Relaxed structures: P42/mnm MnF2(100) on Amm2 BaTiO3(010)

3 cells of MnF2(100) on 2 of BaTiO3(010), with [01-1] along [001]; the film is strained by −0.9% and −4.5% in the plane and +3.0% along its normal. The learned potential PET-MAD placed the film on the substrate, for up to three pairs of terminations. DFT then relaxed up to 6 Å on each side of the interface, with the rest of the substrate held and the rest of the film rigid, and the same atoms of each slab alone.

The interface (14 Ba, 48 F, 24 Mn, 42 O and 14 Ti atoms), relaxed in r2SCAN+rVV10:
142
Lattice="0 5.6833 0 -7.9432 0 0 0 0 53.76" pbc="T T F"
O -5.959 1.417 7.033
O -1.988 1.417 7.033
Ba -7.94 0.006 8.092
Ba -3.968 0.006 8.092
O -3.977 3.015 8.19
O -0.005 3.015 8.19
Ti -5.948 2.628 8.275
Ti -1.976 2.628 8.275
O -5.961 4.432 9.576
O -1.989 4.432 9.576
O -5.957 1.513 9.695
O -1.985 1.513 9.695
O -3.975 0.065 11.025
O -0.003 0.065 11.025
Ti -5.951 5.599 11.022
Ti -1.98 5.599 11.022
Ba -7.94 2.854 11.075
Ba -3.969 2.854 11.075
O -5.957 4.354 12.439
O -1.986 4.354 12.439
O -5.957 1.513 12.485
O -1.986 1.513 12.485
Ba -3.972 0.007 13.879
Ba 0 0.007 13.879
Ti -5.957 2.783 13.879
Ti -1.986 2.783 13.879
O -3.972 2.919 13.879
O 0 2.919 13.879
O -5.957 1.513 15.273
O -1.986 1.513 15.273
O -5.957 4.354 15.32
O -1.986 4.354 15.32
O -3.972 0.078 16.713
O 0 0.078 16.713
Ba -3.972 2.849 16.713
Ba 0 2.849 16.713
Ti -5.957 5.625 16.713
Ti -1.986 5.625 16.713
O -5.957 4.354 18.107
O -1.986 4.354 18.107
O -5.957 1.513 18.154
O -1.986 1.513 18.154
Ba -3.972 0.007 19.548
Ba 0 0.007 19.548
Ti -5.957 2.783 19.548
Ti -1.986 2.783 19.548
O -3.972 2.919 19.548
O 0 2.919 19.548
O -5.959 1.49 20.943
O -2 1.505 20.934
O -5.962 4.34 20.98
O -2.002 4.345 20.993
O -0.044 0.052 22.35
Ba -3.985 2.859 22.343
Ti -5.912 0.008 22.413
O -4.007 0.052 22.423
Ba -7.906 2.859 22.364
Ti -1.915 5.621 22.368
O -6.028 1.403 23.802
O -1.939 1.52 23.778
O -6.032 4.275 23.766
O -1.958 4.374 23.805
O -4.01 2.912 25.039
Ti -1.984 2.773 25.134
Ba -3.942 0.016 25.209
Ti -5.865 2.992 25.226
Ba -7.937 0.098 25.272
O -0.066 2.922 25.461
O -2.198 1.561 26.502
O -5.849 4.285 26.471
F -5.78 1.461 26.633
F -2.091 4.245 26.622
Mn -0.477 3.475 27.791
F -7.931 5.542 27.817
Mn -3.061 1.692 28.198
Mn -5.902 5.308 28.157
F -3.929 5.616 28.813
F -6.744 3.524 29.033
F -1.233 1.969 29.084
F -4.061 2.778 29.527
F -1.424 4.501 29.605
F -6.417 0.716 29.812
Mn -0.503 0.524 30.394
Mn -3.217 4.473 30.548
Mn -5.933 2.563 30.644
F -2.443 0.551 31.394
F -5.085 4.302 31.461
F -7.788 2.244 31.551
F -7.725 5.129 32.039
F -2.493 3.357 32.144
F -5.1 1.453 32.169
Mn -3.222 1.576 33.057
Mn -0.574 3.47 33.057
Mn -5.87 5.364 33.057
F -1.379 1.78 34.034
F -6.675 3.674 34.034
F -4.027 5.569 34.034
F -6.675 0.833 34.571
F -4.027 2.727 34.571
F -1.379 4.622 34.571
Mn -0.574 0.628 35.547
Mn -5.87 2.523 35.547
Mn -3.222 4.417 35.547
F -2.417 0.424 36.524
F -7.713 2.318 36.524
F -5.065 4.213 36.524
F -5.065 1.371 37.061
F -2.417 3.266 37.061
F -7.713 5.16 37.061
Mn -3.222 1.576 38.038
Mn -0.574 3.47 38.038
Mn -5.87 5.364 38.038
F -1.379 1.78 39.014
F -6.675 3.674 39.014
F -4.027 5.569 39.014
F -6.675 0.833 39.551
F -4.027 2.727 39.551
F -1.379 4.622 39.551
Mn -0.574 0.628 40.528
Mn -5.87 2.523 40.528
Mn -3.222 4.417 40.528
F -2.417 0.424 41.504
F -7.713 2.318 41.504
F -5.065 4.213 41.504
F -5.065 1.371 42.041
F -2.417 3.266 42.041
F -7.713 5.16 42.041
Mn -3.222 1.576 43.018
Mn -0.574 3.47 43.018
Mn -5.87 5.364 43.018
F -1.379 1.78 43.994
F -6.675 3.674 43.994
F -4.027 5.569 43.994
F -6.675 0.833 44.531
F -4.027 2.727 44.531
F -1.379 4.622 44.531
Mn -0.574 0.628 45.508
Mn -5.87 2.523 45.508
Mn -3.222 4.417 45.508
F -2.417 0.424 46.484
F -7.713 2.318 46.484
F -5.065 4.213 46.484

The strained slab of P42/mnm MnF2(100) alone (48 F and 24 Mn atoms), relaxed in r2SCAN+rVV10:
72
Lattice="0 5.6833 0 -7.9432 0 0 0 0 33.6" pbc="T T F"
F -4.023 1.448 7.087
F -1.376 3.342 7.087
F -6.671 5.236 7.087
Mn -2.281 1.807 8.012
Mn -7.576 3.702 8.012
Mn -4.929 5.596 8.012
F -3.005 0.015 8.953
F -0.357 1.909 8.953
F -5.653 3.804 8.953
F -5.664 0.98 9.608
F -3.016 2.875 9.608
F -0.369 4.769 9.608
Mn -7.545 0.816 10.547
Mn -4.897 2.71 10.547
Mn -2.249 4.605 10.547
F -1.458 0.617 11.52
F -6.753 2.511 11.52
F -4.105 4.405 11.52
F -4.105 1.564 12.089
F -1.457 3.458 12.089
F -6.753 5.353 12.089
Mn -2.239 1.748 13.065
Mn -7.535 3.643 13.065
Mn -4.887 5.537 13.065
F -3.044 0.058 14.041
F -0.396 1.953 14.041
F -5.692 3.847 14.041
F -5.692 1.006 14.579
F -3.044 2.9 14.579
F -0.396 4.795 14.579
Mn -7.535 0.801 15.555
Mn -4.887 2.696 15.555
Mn -2.239 4.59 15.555
F -1.435 0.597 16.531
F -6.73 2.491 16.531
F -4.082 4.386 16.531
F -4.082 1.544 17.069
F -1.435 3.439 17.069
F -6.73 5.333 17.069
Mn -2.239 1.748 18.045
Mn -7.535 3.643 18.045
Mn -4.887 5.537 18.045
F -3.044 0.058 19.021
F -0.396 1.953 19.021
F -5.692 3.847 19.021
F -5.692 1.006 19.559
F -3.044 2.9 19.559
F -0.396 4.795 19.559
Mn -7.535 0.801 20.535
Mn -4.887 2.696 20.535
Mn -2.239 4.59 20.535
F -1.435 0.597 21.512
F -6.73 2.491 21.512
F -4.082 4.386 21.512
F -4.082 1.544 22.049
F -1.435 3.439 22.049
F -6.73 5.333 22.049
Mn -2.239 1.748 23.025
Mn -7.535 3.643 23.025
Mn -4.887 5.537 23.025
F -3.044 0.058 24.002
F -0.396 1.953 24.002
F -5.692 3.847 24.002
F -5.692 1.006 24.539
F -3.044 2.9 24.539
F -0.396 4.795 24.539
Mn -7.535 0.801 25.515
Mn -4.887 2.696 25.515
Mn -2.239 4.59 25.515
F -1.435 0.597 26.492
F -6.73 2.491 26.492
F -4.082 4.386 26.492
